Relaxed structures: P4/mmm NbIr(100) on Cc Cu2GeSe3(010)

4 cells of NbIr(100) on 1 of Cu2GeSe3(010), with [02-1] along [100]; the film is strained by +1.9% and −3.3% in the plane and +0.5% along its normal. The learned potential PET-MAD placed the film on the substrate, for up to three pairs of terminations. DFT then relaxed up to 6 Å on each side of the interface, with the rest of the substrate held and the rest of the film rigid, and the same atoms of each slab alone.

The interface (16 Cu, 8 Ge, 20 Ir, 20 Nb and 24 Se atoms), relaxed in r2SCAN+rVV10:
88
Lattice="6.7544 0 0 2.2289 6.4211 0 0 0 50.4" pbc="T T F"
Se 4.342 0.842 6.872
Se 2.066 3.983 6.966
Ge 4.053 3.005 7.637
Cu 8.474 6.187 7.764
Cu 3.401 0.118 8.966
Cu 7.79 3.293 9.043
Se 1.08 0.874 9.111
Se 5.524 4.112 9.074
Ge 6.646 0.155 11.012
Cu 4.47 3.204 11.037
Se 2.186 4.075 11.036
Se 4.372 0.816 11.051
Cu 3.364 0 13.049
Se 1.094 0.86 13.041
Se 5.472 4.036 13.039
Ge 7.739 3.352 13.066
Cu 6.667 0.034 14.955
Se 4.432 0.865 14.995
Cu 4.404 3.244 15.023
Se 2.169 4.075 14.983
Ge 3.247 0.141 16.912
Se 0.981 0.826 16.938
Cu 7.855 3.211 16.929
Se 5.585 4.07 16.937
Cu 6.741 0 18.94
Se 4.471 0.86 18.932
Se 2.095 4.036 18.931
Ge 4.362 3.352 18.957
Cu 3.29 0.034 20.847
Se 1.054 0.865 20.887
Cu 7.782 3.244 20.914
Se 5.546 4.075 20.874
Ge 6.624 0.141 22.804
Se 4.358 0.826 22.83
Cu 4.478 3.211 22.82
Se 2.208 4.07 22.829
Se 1.124 0.866 24.795
Se 5.496 4.091 24.751
Cu 3.405 0.042 24.897
Ge 7.756 3.371 24.882
Cu 8.779 6.375 26.549
Cu 4.3 3.194 26.56
Se 4.419 0.876 26.849
Se 2.091 4.017 26.832
Se 1.068 0.661 28.572
Se 5.356 4.161 28.582
Ge 4.376 0.833 29.442
Cu 6.431 2.296 29.548
Nb 2.095 1.496 30.769
Nb 4.254 3.245 30.791
Nb 6.478 4.871 30.768
Nb 8.838 6.334 30.787
Ir 2.045 3.993 32.123
Ir 6.565 2.396 32.155
Ir 4.316 5.613 32.232
Ir 4.325 0.792 32.27
Nb 2.06 1.611 33.666
Nb 4.318 3.198 33.667
Nb 6.577 4.791 33.667
Nb 8.807 6.417 33.665
Ir 4.328 0.795 35.084
Ir 6.573 2.401 35.066
Ir 2.067 4.008 35.058
Ir 4.314 5.613 35.078
Nb 2.075 1.599 36.485
Nb 4.321 3.204 36.485
Nb 6.567 4.81 36.485
Nb 8.813 6.415 36.485
Ir 4.329 0.796 37.919
Ir 6.575 2.402 37.919
Ir 2.067 4.007 37.919
Ir 4.312 5.612 37.919
Nb 2.07 1.596 39.357
Nb 4.316 3.202 39.357
Nb 6.562 4.807 39.357
Nb 8.808 6.412 39.357
Ir 4.331 0.796 40.788
Ir 6.577 2.401 40.788
Ir 2.068 4.007 40.788
Ir 4.314 5.612 40.788
Nb 2.074 1.601 42.318
Nb 4.32 3.206 42.318
Nb 6.566 4.811 42.318
Nb 8.812 6.417 42.318
Ir 4.333 0.798 43.498
Ir 6.579 2.403 43.498
Ir 2.07 4.008 43.498
Ir 4.316 5.614 43.498

The slab of Cc Cu2GeSe3(010) alone (16 Cu, 8 Ge and 24 Se atoms), relaxed in r2SCAN+rVV10:
48
Lattice="6.7544 0 0 2.2289 6.4211 0 0 0 35.84" pbc="T T F"
Se 4.342 0.842 6.853
Se 2.066 3.983 6.948
Ge 4.053 3.005 7.618
Cu 8.474 6.187 7.745
Cu 3.401 0.118 8.947
Cu 7.79 3.293 9.024
Se 1.08 0.874 9.092
Se 5.524 4.112 9.056
Ge 6.646 0.155 10.993
Se 4.372 0.816 11.033
Cu 4.47 3.204 11.019
Se 2.186 4.075 11.018
Cu 3.364 0 13.03
Se 1.094 0.86 13.022
Ge 7.739 3.352 13.047
Se 5.472 4.036 13.021
Cu 6.667 0.034 14.937
Se 4.432 0.865 14.977
Cu 4.404 3.244 15.004
Se 2.169 4.075 14.964
Ge 3.247 0.141 16.894
Se 0.981 0.826 16.92
Cu 7.855 3.211 16.911
Se 5.585 4.07 16.919
Cu 6.741 0 18.922
Se 4.471 0.86 18.914
Ge 4.362 3.352 18.939
Se 2.095 4.036 18.913
Cu 3.29 0.034 20.828
Se 1.054 0.865 20.868
Cu 7.782 3.244 20.896
Se 5.546 4.075 20.856
Ge 6.624 0.141 22.786
Se 4.358 0.826 22.812
Cu 4.478 3.211 22.802
Se 2.208 4.07 22.81
Se 1.075 0.863 24.818
Ge 7.755 3.362 24.828
Se 5.482 4.024 24.807
Cu 5.584 6.418 24.821
Se 2.191 4.073 26.735
Cu 6.668 0.057 26.81
Se 4.423 0.91 26.767
Cu 4.499 3.34 26.898
Cu 7.376 2.968 28.11
Ge 5.167 6.195 28.172
Se 0.951 0.767 28.862
Se 5.473 4.031 28.97

The strained slab of P4/mmm NbIr(100) alone (20 Ir and 20 Nb atoms), relaxed in r2SCAN+rVV10:
40
Lattice="6.7544 0 0 2.2289 6.4211 0 0 0 25.92" pbc="T T F"
Nb 6.612 0.016 6.74
Nb 2.103 1.621 6.74
Nb 4.349 3.226 6.74
Nb 6.595 4.831 6.74
Ir 4.356 0.817 7.965
Ir 6.602 2.423 7.965
Ir 2.094 4.028 7.965
Ir 4.339 5.633 7.965
Nb 6.61 0.014 9.453
Nb 2.102 1.619 9.453
Nb 4.348 3.225 9.453
Nb 6.593 4.83 9.453
Ir 4.356 0.817 10.856
Ir 6.601 2.422 10.856
Ir 2.093 4.027 10.856
Ir 4.339 5.632 10.856
Nb 6.609 0.014 12.257
Nb 2.101 1.619 12.257
Nb 4.347 3.224 12.257
Nb 6.593 4.829 12.257
Ir 4.355 0.816 13.69
Ir 6.601 2.421 13.69
Ir 2.092 4.027 13.69
Ir 4.338 5.632 13.69
Nb 6.605 0.011 15.129
Nb 2.096 1.616 15.129
Nb 4.342 3.221 15.129
Nb 6.588 4.827 15.129
Ir 4.357 0.816 16.56
Ir 6.603 2.421 16.56
Ir 2.094 4.027 16.56
Ir 4.34 5.632 16.56
Nb 6.609 0.015 18.09
Nb 2.1 1.621 18.09
Nb 4.346 3.226 18.09
Nb 6.592 4.831 18.09
Ir 4.359 0.817 19.27
Ir 6.605 2.423 19.27
Ir 2.096 4.028 19.27
Ir 4.342 5.633 19.27

The interface (16 Cu, 8 Ge, 20 Ir, 20 Nb and 24 Se atoms), relaxed in r2SCAN+rVV10:
88
Lattice="6.7544 0 0 2.2289 6.4211 0 0 0 50.4" pbc="T T F"
Se 4.342 0.842 7.035
Se 2.066 3.983 7.13
Ge 4.053 3.005 7.8
Cu 8.474 6.187 7.928
Cu 3.401 0.118 9.129
Cu 7.79 3.293 9.206
Se 5.524 4.112 9.238
Se 1.08 0.874 9.275
Ge 6.646 0.155 11.175
Se 4.372 0.816 11.215
Cu 4.47 3.204 11.201
Se 2.186 4.075 11.2
Cu 3.364 0 13.213
Se 1.094 0.86 13.204
Ge 7.739 3.352 13.229
Se 5.472 4.036 13.203
Cu 6.667 0.034 15.119
Se 2.169 4.075 15.146
Se 4.432 0.865 15.159
Cu 4.404 3.244 15.186
Ge 3.247 0.141 17.076
Se 0.981 0.826 17.102
Cu 7.855 3.211 17.093
Se 5.585 4.07 17.101
Cu 6.741 0 19.104
Se 4.471 0.86 19.096
Ge 4.362 3.352 19.121
Se 2.095 4.036 19.095
Cu 3.29 0.034 21.01
Se 5.546 4.075 21.038
Se 1.054 0.865 21.05
Cu 7.782 3.244 21.078
Ge 6.624 0.141 22.968
Se 4.358 0.826 22.994
Cu 4.478 3.211 22.984
Se 2.208 4.07 22.992
Se 5.498 4.091 24.907
Cu 3.372 0.028 25.011
Se 1.119 0.858 24.956
Ge 7.751 3.364 25.051
Cu 4.298 3.169 26.679
Cu 8.777 6.358 26.679
Se 4.422 0.861 26.993
Se 2.112 4.017 27.044
Se 0.991 0.761 28.663
Se 5.424 4.055 28.668
Cu 7.613 3.135 29.12
Ge 4.346 0.794 29.43
Ir 6.548 0.109 30.665
Ir 2.196 1.448 30.676
Ir 4.429 3.113 30.663
Ir 6.473 4.965 30.675
Nb 2.057 3.987 31.766
Nb 6.662 2.456 31.97
Nb 4.241 5.548 32.062
Nb 4.371 0.815 32.181
Ir 2.076 1.632 33.475
Ir 4.318 3.224 33.487
Ir 6.611 4.783 33.474
Ir 8.839 6.394 33.49
Nb 6.585 2.398 34.917
Nb 2.087 4.011 34.877
Nb 4.339 5.62 34.946
Nb 4.346 0.798 35.002
Ir 2.093 1.601 36.343
Ir 4.339 3.207 36.343
Ir 6.585 4.812 36.343
Ir 8.831 6.417 36.343
Nb 4.347 0.799 37.776
Nb 6.593 2.404 37.776
Nb 2.085 4.009 37.776
Nb 4.331 5.615 37.776
Ir 2.096 1.603 39.203
Ir 4.342 3.208 39.203
Ir 6.588 4.813 39.203
Ir 8.834 6.418 39.203
Nb 4.352 0.8 40.626
Nb 6.597 2.405 40.626
Nb 2.089 4.011 40.626
Nb 4.335 5.616 40.626
Ir 2.099 1.601 42.156
Ir 4.345 3.207 42.156
Ir 6.591 4.812 42.156
Ir 8.837 6.417 42.156
Nb 4.352 0.797 43.382
Nb 6.598 2.403 43.382
Nb 2.089 4.008 43.382
Nb 4.335 5.613 43.382

The strained slab of P4/mmm NbIr(100) alone (20 Ir and 20 Nb atoms), relaxed in r2SCAN+rVV10:
40
Lattice="6.7544 0 0 2.2289 6.4211 0 0 0 25.92" pbc="T T F"
Ir 2.096 1.603 6.674
Ir 4.341 3.21 6.674
Ir 6.586 4.816 6.673
Ir 8.833 6.42 6.674
Nb 4.351 0.803 7.841
Nb 6.597 2.41 7.841
Nb 2.085 4.011 7.843
Nb 4.331 5.616 7.841
Ir 2.095 1.601 9.381
Ir 4.34 3.208 9.381
Ir 6.585 4.814 9.381
Ir 8.831 6.419 9.381
Nb 4.348 0.8 10.809
Nb 6.594 2.405 10.808
Nb 2.084 4.011 10.808
Nb 4.33 5.615 10.809
Ir 2.094 1.602 12.23
Ir 4.339 3.208 12.23
Ir 6.585 4.813 12.23
Ir 8.831 6.418 12.23
Nb 4.348 0.8 13.663
Nb 6.594 2.405 13.663
Nb 2.085 4.01 13.663
Nb 4.331 5.615 13.663
Ir 2.097 1.603 15.09
Ir 4.342 3.209 15.09
Ir 6.588 4.814 15.09
Ir 8.834 6.419 15.09
Nb 4.352 0.801 16.512
Nb 6.598 2.406 16.512
Nb 2.089 4.011 16.512
Nb 4.335 5.616 16.512
Ir 2.1 1.602 18.042
Ir 4.346 3.207 18.042
Ir 6.591 4.813 18.042
Ir 8.837 6.418 18.042
Nb 4.353 0.798 19.268
Nb 6.598 2.403 19.268
Nb 2.09 4.009 19.268
Nb 4.335 5.614 19.268
